Relaxed structures from a DFT study of an O vacancy near the interface of amorphous Al2O3 on amorphous InGaZn4O7

They can include metastable forms and reference structures, such as a clean host or a free molecule. Learned potentials proposed many of the starting structures, and made any amorphous part.

A periodic cell (Al52Ga11In11O154Zn44, charge +1, net moment 1 μB), relaxed in r2SCAN:
272
Lattice="11 0 0 0 11 0 0 0 25.5228" pbc="T T T"
Al 3.59 1.419 0.056
O 5.49 3.964 0.148
Zn 3.534 4.446 0.058
O 8.527 7.816 0.146
Zn 0.527 1.411 0.211
Al 10.633 4.643 0.345
Zn 5.047 8.685 0.349
Zn 2.191 7.022 0.388
Ga 6.591 0.546 0.493
Zn 10.473 7.975 0.467
O 6.941 9.771 0.554
In 7.495 5.838 0.681
O 3.168 8.903 0.764
Zn 8.583 2.315 1.42
O 2.956 5.651 1.441
O 5.951 7.245 1.384
O 3.941 1.916 1.707
O 10.39 1.582 1.818
O 6.84 1.376 2.107
O 7.729 3.983 2.056
O 10.826 4.51 2.131
O 0.857 7.642 2.087
In 7.711 8.478 2.108
In 5.687 3.224 2.29
Zn 4.442 6.543 2.389
O 8.588 6.591 2.518
Zn 1.336 5.719 2.606
Zn 2.374 8.918 2.628
Zn 10.679 10.917 2.772
O 9.53 9.354 2.952
O 1.658 10.702 3.023
Ga 3.044 0.984 3.057
Zn 0.313 2.804 3.163
O 4.855 4.904 3.33
In 8.926 4.834 3.622
Zn 10.512 7.716 3.557
O 3.786 7.933 3.631
O 6.947 9.596 3.662
O 4.388 0 3.827
O 2.137 2.439 3.822
Zn 6.309 0.635 3.853
O 5.482 2.521 4.393
O 1.94 5.474 4.466
Zn 5.264 8.963 4.462
Ga 8.653 10.011 4.62
O 10.179 3.369 4.703
In 3.422 3.855 4.689
O 10.293 0.163 4.779
Zn 5.745 5.77 4.837
O 0.958 8.41 4.87
O 9.952 6.344 5.003
Zn 2.625 7.293 5.1
Zn 1.089 10.365 5.072
O 7.567 5.027 5.278
O 7.671 0.439 5.359
O 6.367 7.404 5.581
Zn 4.298 0.538 5.705
In 0.362 4.82 5.763
Zn 9.43 1.586 5.881
Ga 8.149 6.868 5.907
O 8.934 8.667 5.864
O 4.664 4.677 6.111
O 2.439 0.201 6.199
In 6.459 3.259 6.177
O 5.04 9.757 6.236
In 10.798 7.979 6.614
O 1.853 3.553 6.672
Zn 1.489 1.644 6.93
O 3.297 7.676 6.866
Zn 6.648 10.783 6.904
O 5.415 1.454 7.059
O 8.217 2.48 7.132
Zn 5.354 8.116 7.247
O 0.591 6.157 7.447
Zn 2.865 9.571 7.414
O 10.721 1.433 7.598
O 8.729 6.831 7.74
O 0.871 9.358 7.666
Zn 4.693 5.122 7.99
O 6.252 4.015 8.244
Zn 2.344 6.79 8.263
O 6.78 9.63 8.45
Zn 9.718 2.857 8.5
Ga 1.996 3.782 8.529
Zn 4.239 1.125 8.561
O 5.612 6.753 8.582
Zn 0.095 10.808 8.637
Zn 6.987 2.289 8.741
Zn 7.319 5.605 8.823
Zn 10.274 5.692 8.927
O 2.617 2.097 8.979
O 3.885 10.247 8.983
In 8.357 8.472 9.094
O 3.138 5.061 9.168
O 0.421 3.941 9.444
O 8.811 4.458 9.358
O 9.557 10.075 9.718
O 5.692 1.346 9.936
O 8.595 2.003 10.028
O 2.509 7.605 9.963
Zn 5.735 10.174 10.095
O 10.508 7.061 10.288
O 1.174 10.91 10.303
O 7.565 7.076 10.442
Zn 5.559 7.267 10.443
In 2.884 9.552 10.727
Ga 8.596 0.344 10.766
In 2.126 1.648 10.99
Ga 8.446 3.639 11.065
Ga 1.144 7.176 11.077
Zn 3.507 5.086 11.162
Ga 5.426 2.403 11.374
O 6.625 3.819 11.412
Zn 0.429 4.317 11.377
O 4.815 8.814 11.362
Zn 10.813 9.896 11.395
O 7.202 10.383 11.383
Zn 9.022 6.883 11.704
O 3.764 3.163 11.755
O 3.397 0.281 11.936
O 9.635 4.874 11.86
O 4.97 6.065 11.982
O 1.727 5.672 12.104
O 1.232 8.736 12.067
O 9.72 0.278 12.262
O 0.768 2.598 12.269
O 9.481 8.503 12.734
O 8.474 2.533 12.783
Zn 6.488 5.218 12.808
Zn 8.051 9.722 12.973
O 5.595 1.53 13.143
Zn 4.773 7.733 13.053
Ga 10.188 1.896 13.154
Al 4.189 0.364 13.457
O 8.014 6.122 13.641
Zn 0.128 8.447 13.695
Zn 4.298 3.32 13.827
Zn 9.711 5.211 13.785
O 3.004 7.412 13.898
Ga 7.116 2.363 13.975
Al 2.032 5.949 13.99
Zn 1.612 2.514 14.238
O 2.687 4.286 14.301
O 4.282 9.782 14.303
O 0.236 1.098 14.411
O 10.371 3.58 14.444
O 6.155 3.909 14.399
O 0.275 6.545 14.351
O 3.281 1.311 14.647
O 6.108 7.828 14.595
O 7.118 10.351 14.562
Al 2.877 8.801 14.949
O 1.263 9.529 14.905
Al 7.478 6.851 15.148
Al 5.769 9.453 15.326
O 7.897 1.763 15.56
Al 0.256 10.838 15.562
O 9.586 10.127 15.821
Al 8.058 0.016 15.851
O 4.427 3.09 16.098
Al 10.682 3.696 16.131
O 2.026 5.975 16.052
Al 2.987 4.336 16.219
O 4.506 5.542 16.167
Al 0.409 6.599 16.173
Al 4.043 1.397 16.286
O 1.397 3.167 16.258
Al 5.815 4.335 16.266
O 7.292 5.45 16.306
O 8.821 7.447 16.271
O 5.212 0.08 16.458
O 3.251 8.406 16.613
O 10.286 5.348 16.693
O 6.521 9.009 16.91
Al 9.668 8.814 17.019
O 0.473 0.488 17.116
O 0.326 8.142 17.092
Al 8.041 2.222 17.344
O 9.731 2.798 17.29
Al 8.655 5.824 17.445
Al 3.528 6.43 17.444
Al 1.313 1.905 17.555
O 7.737 0.355 17.655
O 3.005 1.448 17.693
O 6.629 3.241 17.715
Al 1.991 8.73 17.874
O 3.049 4.674 17.995
Al 5.933 10.492 18.003
Al 6.336 7.78 18.193
O 5.029 6.654 18.513
O 7.74 6.851 18.635
O 2.419 7.214 18.635
O 9.35 9.505 18.636
O 2.246 10.173 18.807
O 0.892 2.966 18.888
O 9.067 4.759 18.961
Al 10.077 3.261 19.132
O 5.742 9.112 19.175
Al 8.921 0.244 19.285
O 5.124 0.523 19.257
O 8.439 2.163 19.26
Al 3.355 0.934 19.368
Al 6.827 3.148 19.547
Al 2.434 4.13 19.539
O 1.066 5.342 20.038
Al 9.956 8.622 20.045
O 3.492 2.703 20.075
O 6.602 4.816 20.079
Al 8.19 5.802 20.149
Al 5.188 5.891 20.118
O 0.68 8.517 20.06
O 10.575 0.406 20.166
Al 1.877 7.032 20.312
Al 1.197 10.237 20.322
O 9.424 7.062 20.465
O 7.689 10.883 20.506
O 3.599 5.392 20.631
Al 4.867 8.714 20.64
O 2.352 0.492 20.784
Al 6.061 0.485 20.881
O 6.018 2.289 20.893
O 10.407 3.164 20.95
O 3.177 8.366 20.992
O 5.776 7.236 21.152
Al 0.467 4.505 21.457
Al 4.366 2.703 21.647
O 9.436 9.282 21.593
O 5.202 10.102 21.614
Al 10.719 1.527 21.658
O 8.335 5.681 22.003
O 2.032 3.896 22.061
O 1.764 6.672 22.115
Al 9.016 7.41 22.188
Al 8.344 10.57 22.2
O 0.84 10.2 22.307
Al 2.317 0.422 22.549
O 9.193 1.204 22.478
Al 3.223 5.346 22.5
O 4.019 1.23 22.611
O 4.686 4.105 22.738
Al 2.901 8.104 22.763
O 6.771 0.468 22.867
O 1.036 1.707 22.921
O 10.677 4.963 22.977
O 7.585 8.022 22.976
O 4.16 6.87 23.115
Al 5.93 7.281 23.068
O 7.509 3.462 23.349
O 10.412 7.626 23.263
Al 4.997 10.662 23.348
Al 8.862 4.714 23.355
Al 10.578 9.434 23.392
Al 7.871 1.75 23.527
O 3.177 9.95 23.459
Al 0.757 6.435 23.671
Al 1.625 3.331 23.774
O 8.893 10.042 23.865
Al 5.978 4.27 23.971
O 5.686 8.949 24.04
O 2.252 5.164 24.107
O 6.508 5.93 24.153
O 1.89 7.933 24.227
Al 7.661 8.946 24.546
O 3.017 2.789 24.724
O 5.007 0.497 25.032
Al 2.078 9.651 25.019
O 0.365 3.235 25.09
O 9.014 4.792 25.133
O 0.254 9.628 25.091
O 7.954 1.528 25.244
O 0.283 6.22 25.425
O 2.145 0.398 25.515

A periodic cell (Al52Ga11In11O154Zn44, charge +1, net moment 1 μB), relaxed in r2SCAN:
272
Lattice="11 0 0 0 11 0 0 0 25.5228" pbc="T T T"
O 2.25 0.423 0.064
Al 3.694 1.434 0.082
Zn 3.658 4.48 0.079
Zn 0.621 1.424 0.23
O 5.619 4.021 0.169
O 8.606 7.824 0.161
Al 10.752 4.658 0.349
Zn 2.287 7.051 0.364
Zn 10.557 8.007 0.449
Zn 5.119 8.7 0.36
Ga 6.676 0.563 0.495
O 7.003 9.783 0.567
In 7.572 5.841 0.702
O 3.242 8.93 0.76
Zn 8.656 2.339 1.433
O 3.028 5.685 1.443
O 6.019 7.258 1.394
O 4.034 1.938 1.727
O 10.457 1.599 1.816
O 6.912 1.384 2.116
O 7.797 3.994 2.08
O 10.911 4.532 2.132
O 0.904 7.675 2.078
In 7.764 8.486 2.12
In 5.763 3.238 2.313
Zn 4.508 6.566 2.403
O 8.65 6.605 2.537
Zn 1.401 5.759 2.598
Zn 2.422 8.939 2.618
Zn 10.712 10.933 2.775
Ga 3.09 0.995 3.044
O 9.568 9.369 2.961
O 1.698 10.717 3.025
Zn 0.358 2.83 3.163
O 4.902 4.914 3.333
Zn 10.545 7.716 3.544
O 3.818 7.945 3.635
In 8.964 4.851 3.651
O 6.979 9.596 3.67
O 4.427 0.008 3.822
O 2.182 2.449 3.803
Zn 6.348 0.638 3.855
O 5.531 2.524 4.396
O 1.973 5.492 4.465
Zn 5.293 8.974 4.473
Ga 8.682 10.013 4.63
O 10.212 3.382 4.701
In 3.445 3.871 4.67
O 10.313 0.173 4.78
Zn 5.76 5.792 4.852
O 0.984 8.42 4.865
O 9.98 6.359 5.015
Zn 2.655 7.308 5.105
Zn 1.118 10.374 5.054
O 7.585 5.051 5.288
O 7.686 0.423 5.383
O 6.376 7.425 5.599
Zn 4.306 0.55 5.696
In 0.391 4.839 5.76
Zn 9.431 1.581 5.887
Ga 8.159 6.881 5.926
O 8.954 8.67 5.876
O 4.668 4.69 6.102
O 2.45 0.212 6.197
In 6.465 3.277 6.176
O 5.009 9.758 6.245
In 10.822 7.997 6.604
O 1.856 3.544 6.655
Zn 1.465 1.636 6.918
O 3.294 7.668 6.885
Zn 6.638 10.764 6.909
O 5.415 1.448 7.067
O 8.211 2.488 7.122
Zn 5.363 8.118 7.268
O 0.576 6.171 7.448
Zn 2.88 9.571 7.403
O 10.702 1.421 7.593
O 0.889 9.359 7.678
O 8.689 6.828 7.761
Zn 4.652 5.111 7.988
O 6.215 4.007 8.235
Zn 2.321 6.8 8.283
O 6.733 9.563 8.428
Zn 4.198 1.123 8.545
Zn 9.695 2.861 8.485
Ga 1.963 3.763 8.512
O 5.557 6.738 8.603
Zn 0.076 10.798 8.632
Zn 6.947 2.278 8.715
Zn 7.263 5.604 8.834
Zn 10.216 5.711 8.896
O 2.568 2.074 8.976
O 3.841 10.243 9.016
In 8.321 8.442 9.146
O 3.091 5.047 9.157
O 8.765 4.456 9.329
O 0.36 3.938 9.374
O 9.511 10.08 9.68
O 5.656 1.326 9.908
O 8.545 2 10.019
O 2.44 7.572 10.004
Zn 5.649 10.139 10.06
O 10.419 7.08 10.273
O 1.113 10.89 10.322
O 7.491 7.043 10.472
Zn 5.485 7.278 10.455
Ga 8.519 0.324 10.709
In 2.808 9.534 10.754
In 2.08 1.62 10.994
Ga 8.399 3.637 11.026
Ga 1.044 7.17 11.098
Zn 3.39 5.087 11.152
Ga 5.391 2.372 11.347
Zn 0.351 4.286 11.303
O 7.137 10.33 11.3
O 6.58 3.792 11.368
O 4.722 8.795 11.409
Zn 10.72 9.894 11.402
O 3.712 3.131 11.696
Zn 8.965 6.863 11.739
O 9.58 4.86 11.818
O 3.33 0.262 11.988
O 4.858 6.047 11.955
O 1.6 5.626 12.085
O 1.152 8.735 12.08
O 9.589 0.292 12.241
O 0.676 2.584 12.201
Zn 6.419 5.237 12.694
O 9.385 8.559 12.655
O 8.469 2.648 12.868
Zn 7.942 9.742 12.942
O 5.602 1.486 13.094
Ga 10.15 1.857 13.129
Zn 4.595 7.657 13.075
Al 4.167 0.332 13.486
O 7.947 6.045 13.585
Zn 4.128 3.25 13.698
Zn 0.002 8.483 13.692
Zn 9.553 4.976 13.753
Ga 7.048 2.386 13.979
Al 1.73 5.848 14.005
O 2.803 7.281 13.95
O 0.009 6.576 14.198
O 0.272 1.006 14.29
Zn 1.488 2.537 14.272
O 5.971 3.929 14.267
O 2.604 4.254 14.296
O 4.167 9.741 14.371
O 10.519 3.568 14.526
O 6.077 7.865 14.483
O 7.034 10.413 14.525
O 3.397 1.412 14.664
Al 7.493 6.936 15.039
Al 2.76 8.7 14.961
O 1.177 9.483 14.956
Al 5.737 9.444 15.299
O 7.915 1.826 15.563
Al 0.212 10.851 15.552
Al 7.991 0.062 15.815
O 9.526 10.205 15.803
Al 5.541 4.589 15.931
O 8.955 7.582 15.877
O 1.21 5.474 15.982
O 4.142 5.66 16.023
Al 10.727 6.607 16.017
Al 10.906 3.922 16.217
Al 2.799 4.336 16.242
O 6.969 5.65 16.212
Al 4.11 1.46 16.328
O 1.505 2.998 16.305
O 4.492 3.178 16.28
O 5.236 0.073 16.475
O 3.101 8.162 16.593
O 9.748 5.266 16.691
O 6.584 8.956 16.842
Al 9.585 8.844 16.96
O 0.389 0.508 17.098
O 0.166 8.022 17.078
Al 8.303 2.214 17.343
O 9.98 2.855 17.372
Al 3.542 6.474 17.538
O 7.741 0.368 17.624
Al 1.354 1.803 17.614
Al 8.167 5.19 17.556
O 3.075 1.371 17.753
O 7.208 3.558 17.782
Al 1.794 8.545 17.79
O 2.981 4.751 17.988
Al 6.016 10.503 18.002
Al 6.42 7.715 18.132
O 5.074 6.622 18.482
O 7.755 6.638 18.548
O 9.338 9.468 18.622
O 1.993 10.021 18.597
O 2.377 7.168 18.688
O 1.074 2.907 18.971
O 5.829 9.078 19.116
O 8.68 1.997 19.25
Al 9.018 0.189 19.295
O 5.249 0.545 19.285
Al 10.253 3.11 19.255
Al 3.572 1.159 19.429
O 8.967 4.464 19.379
Al 2.478 4.172 19.571
Al 7.323 3.299 19.668
O 10.677 0.311 20.122
O 3.684 2.826 20.099
O 1.064 5.302 20.112
Al 5.227 5.919 20.135
Al 10.002 8.653 20.057
O 6.618 4.863 20.193
O 0.705 8.468 20.211
Al 1.262 10.218 20.171
Al 8.2 5.838 20.255
Al 1.891 7.018 20.363
O 9.34 7.146 20.454
O 7.788 10.842 20.526
O 3.626 5.452 20.624
Al 4.959 8.749 20.616
O 2.5 0.425 20.652
Al 6.197 0.525 20.898
O 6.296 2.341 20.853
O 10.601 2.972 21.048
O 3.267 8.406 20.984
O 5.858 7.269 21.134
Al 0.543 4.391 21.518
Al 4.654 2.786 21.613
O 9.534 9.301 21.642
O 5.346 10.104 21.607
Al 10.915 1.291 21.76
O 2.154 3.924 22.092
O 8.433 5.731 22.088
O 1.872 6.693 22.148
Al 9.094 7.456 22.218
Al 8.406 10.552 22.233
O 0.822 10.425 22.277
Al 2.491 0.467 22.448
O 9.318 1.151 22.52
O 4.219 1.265 22.464
Al 3.31 5.368 22.511
O 4.836 4.165 22.726
Al 3.012 8.121 22.749
O 6.873 0.497 22.876
O 1.269 1.728 22.959
O 10.772 4.965 22.999
O 7.652 8.082 22.975
O 4.261 6.889 23.109
Al 6.017 7.312 23.066
O 10.515 7.659 23.267
Al 5.118 10.681 23.331
O 7.628 3.475 23.365
Al 8.978 4.731 23.398
Al 10.649 9.487 23.378
O 3.251 10.028 23.416
Al 8.002 1.758 23.54
Al 0.848 6.456 23.667
Al 1.794 3.33 23.798
O 8.962 10.048 23.908
Al 6.101 4.311 23.987
O 5.747 8.974 24.048
O 2.378 5.187 24.135
O 6.607 5.975 24.168
O 1.995 7.992 24.21
Al 7.735 8.957 24.573
O 3.206 2.81 24.718
O 5.099 0.526 25.011
Al 2.167 9.704 25.008
O 0.516 3.253 25.107
O 0.346 9.676 25.067
O 9.117 4.793 25.171
O 8.043 1.543 25.258
O 0.382 6.245 25.416

A periodic cell (Al52Ga11In11O154Zn44), relaxed in r2SCAN:
272
Lattice="11 0 0 0 11 0 0 0 25.5228" pbc="T T T"
O 2.245 0.432 0.033
Al 3.692 1.438 0.073
Zn 3.655 4.485 0.082
Zn 0.619 1.431 0.241
O 5.616 4.027 0.158
O 8.606 7.824 0.156
Al 10.747 4.657 0.347
Zn 2.265 7.072 0.396
Zn 5.114 8.699 0.364
Ga 6.668 0.561 0.498
Zn 10.548 8.006 0.47
O 7.001 9.781 0.564
In 7.555 5.825 0.709
O 3.239 8.944 0.759
Zn 8.648 2.33 1.445
O 3.022 5.687 1.438
O 6.006 7.258 1.384
O 4.03 1.937 1.716
O 10.447 1.59 1.806
O 6.904 1.378 2.116
O 7.781 3.983 2.074
O 10.91 4.526 2.124
O 0.911 7.673 2.072
In 7.76 8.474 2.125
In 5.751 3.233 2.329
Zn 4.505 6.558 2.41
O 8.619 6.582 2.516
Zn 1.401 5.741 2.609
Zn 2.431 8.943 2.632
Zn 10.708 10.926 2.772
Ga 3.091 0.997 3.044
O 9.572 9.35 2.959
O 1.697 10.719 3.006
Zn 0.35 2.822 3.167
O 4.891 4.908 3.341
In 8.954 4.842 3.647
Zn 10.568 7.719 3.558
O 3.821 7.943 3.636
O 6.985 9.595 3.672
O 4.43 0.001 3.808
O 2.176 2.447 3.796
Zn 6.356 0.633 3.86
O 5.526 2.51 4.407
O 1.962 5.496 4.475
Zn 5.292 8.98 4.476
Ga 8.69 10.009 4.637
O 10.194 3.366 4.696
In 3.426 3.869 4.702
O 10.317 0.167 4.772
Zn 5.758 5.798 4.854
O 0.999 8.432 4.865
O 9.968 6.369 4.996
Zn 1.131 10.389 5.042
Zn 2.66 7.3 5.113
O 7.58 5.05 5.286
O 7.694 0.424 5.383
O 6.384 7.434 5.594
Zn 4.319 0.577 5.682
In 0.371 4.835 5.772
Zn 9.435 1.598 5.868
Ga 8.169 6.881 5.919
O 8.959 8.681 5.903
O 4.68 4.696 6.109
O 2.463 0.222 6.182
In 6.47 3.285 6.179
O 5.004 9.771 6.246
O 1.88 3.548 6.646
In 10.841 8.022 6.612
Zn 1.467 1.644 6.899
O 3.313 7.668 6.886
Zn 6.641 10.77 6.908
O 5.426 1.452 7.075
O 8.215 2.49 7.124
Zn 5.372 8.117 7.261
Zn 2.913 9.584 7.383
O 0.581 6.191 7.451
O 10.708 1.421 7.583
O 0.928 9.361 7.699
O 8.674 6.802 7.758
Zn 4.654 5.115 7.993
O 6.214 4.004 8.252
Zn 2.325 6.812 8.283
O 6.731 9.566 8.426
Zn 4.201 1.13 8.542
Zn 9.701 2.869 8.471
Ga 1.972 3.765 8.506
O 5.561 6.743 8.608
Zn 0.09 10.805 8.623
Zn 6.95 2.269 8.708
Zn 7.264 5.6 8.828
Zn 10.22 5.714 8.882
O 2.575 2.078 8.982
O 3.849 10.25 9.022
In 8.319 8.432 9.116
O 3.093 5.05 9.163
O 8.771 4.459 9.336
O 0.367 3.938 9.37
O 9.514 10.069 9.667
O 5.66 1.327 9.912
O 8.557 1.999 10.021
O 2.459 7.569 10.015
Zn 5.649 10.141 10.055
O 10.431 7.074 10.275
O 1.11 10.892 10.329
O 7.494 7.052 10.476
Zn 5.49 7.286 10.457
Ga 8.516 0.313 10.684
In 2.81 9.539 10.75
In 2.081 1.624 10.992
Ga 8.407 3.638 11.021
Zn 3.398 5.088 11.145
Ga 1.056 7.163 11.096
Ga 5.394 2.372 11.35
Zn 0.353 4.29 11.293
O 7.131 10.339 11.301
O 6.593 3.783 11.392
O 4.723 8.799 11.42
Zn 10.715 9.864 11.371
O 3.718 3.134 11.709
Zn 8.973 6.861 11.727
O 9.584 4.861 11.824
O 3.322 0.263 11.999
O 4.862 6.048 11.962
O 1.604 5.624 12.097
O 1.152 8.729 12.081
O 9.583 0.262 12.227
O 0.668 2.585 12.206
Zn 6.424 5.24 12.695
O 9.382 8.547 12.668
O 8.488 2.646 12.884
Zn 7.947 9.745 12.931
O 5.609 1.481 13.099
Ga 10.149 1.816 13.09
Zn 4.597 7.661 13.072
Al 4.168 0.34 13.491
O 7.949 6.038 13.598
Zn 4.118 3.25 13.701
Zn 0.007 8.489 13.689
Zn 9.552 4.967 13.754
Ga 7.051 2.39 13.976
Al 1.735 5.859 14.001
O 2.81 7.289 13.959
O 0.025 6.588 14.217
O 0.254 1.022 14.3
Zn 1.442 2.585 14.266
O 5.969 3.928 14.275
O 2.603 4.269 14.313
O 4.172 9.75 14.382
O 6.077 7.866 14.492
O 7.043 10.412 14.529
O 10.545 3.607 14.554
O 3.405 1.422 14.671
Al 7.496 6.938 15.042
Al 2.763 8.711 14.965
O 1.182 9.497 14.96
Al 5.743 9.448 15.298
O 7.913 1.833 15.572
Al 0.213 10.861 15.555
Al 7.993 0.07 15.817
O 9.528 10.214 15.809
Al 5.54 4.594 15.931
O 8.953 7.588 15.886
O 1.213 5.484 16.02
O 4.143 5.668 16.031
Al 10.733 6.615 16.028
Al 10.919 3.947 16.243
O 6.967 5.656 16.221
Al 4.113 1.469 16.33
O 1.51 3.005 16.317
O 4.494 3.187 16.297
Al 2.801 4.342 16.252
O 5.244 0.085 16.481
O 3.101 8.171 16.598
O 9.751 5.284 16.719
O 6.584 8.964 16.848
Al 9.584 8.852 16.962
O 0.389 0.515 17.103
O 0.166 8.036 17.083
Al 8.307 2.222 17.345
O 9.983 2.868 17.383
Al 3.538 6.479 17.542
O 7.746 0.372 17.63
Al 1.358 1.807 17.619
Al 8.164 5.198 17.562
O 3.078 1.371 17.756
O 7.212 3.564 17.788
Al 1.793 8.553 17.792
O 2.986 4.755 17.999
Al 6.018 10.51 18.005
Al 6.416 7.721 18.133
O 5.07 6.63 18.486
O 7.747 6.643 18.557
O 9.336 9.472 18.625
O 1.99 10.026 18.603
O 2.373 7.174 18.69
O 1.076 2.909 18.98
O 5.826 9.083 19.118
Al 9.016 0.193 19.296
O 5.25 0.549 19.29
O 8.681 2.001 19.254
Al 10.252 3.115 19.26
Al 3.574 1.162 19.433
O 8.963 4.467 19.392
Al 2.478 4.175 19.58
Al 7.326 3.304 19.672
O 10.676 0.317 20.123
O 3.687 2.828 20.1
O 1.058 5.309 20.11
Al 5.223 5.923 20.136
Al 10.001 8.655 20.057
O 6.613 4.865 20.194
O 0.703 8.472 20.212
Al 1.26 10.222 20.178
Al 8.193 5.844 20.261
Al 1.889 7.022 20.364
O 9.34 7.148 20.454
O 7.787 10.845 20.526
O 3.622 5.459 20.623
Al 4.957 8.751 20.616
O 2.501 0.427 20.653
Al 6.197 0.528 20.906
O 6.299 2.345 20.854
O 3.266 8.408 20.984
O 10.597 2.978 21.051
O 5.859 7.272 21.131
Al 0.538 4.399 21.518
Al 4.656 2.787 21.612
O 9.532 9.305 21.638
O 5.346 10.104 21.607
Al 10.913 1.297 21.761
O 2.15 3.928 22.08
O 8.428 5.738 22.088
O 1.87 6.697 22.147
Al 9.094 7.461 22.219
Al 8.405 10.553 22.234
O 0.821 10.426 22.275
Al 2.491 0.469 22.45
O 9.315 1.155 22.519
O 4.222 1.265 22.458
Al 3.307 5.371 22.511
O 4.833 4.17 22.718
Al 3.011 8.123 22.752
O 6.872 0.499 22.87
O 1.27 1.733 22.947
O 10.765 4.973 22.994
O 7.65 8.092 22.971
O 4.26 6.89 23.102
Al 6.016 7.317 23.067
O 10.518 7.663 23.259
Al 5.116 10.675 23.333
O 7.625 3.478 23.355
Al 8.972 4.737 23.399
Al 10.65 9.487 23.384
O 3.249 10.026 23.409
Al 7.998 1.761 23.541
Al 0.851 6.459 23.672
Al 1.793 3.335 23.794
O 8.963 10.051 23.907
Al 6.098 4.315 23.982
O 5.74 8.973 24.045
O 2.372 5.186 24.126
O 6.609 5.978 24.155
O 1.998 7.989 24.214
Al 7.738 8.958 24.578
O 3.21 2.816 24.705
O 5.095 0.525 25.003
Al 2.164 9.706 25.009
O 0.514 3.256 25.096
O 0.345 9.671 25.067
O 9.113 4.792 25.167
O 8.032 1.544 25.255
O 0.374 6.246 25.413
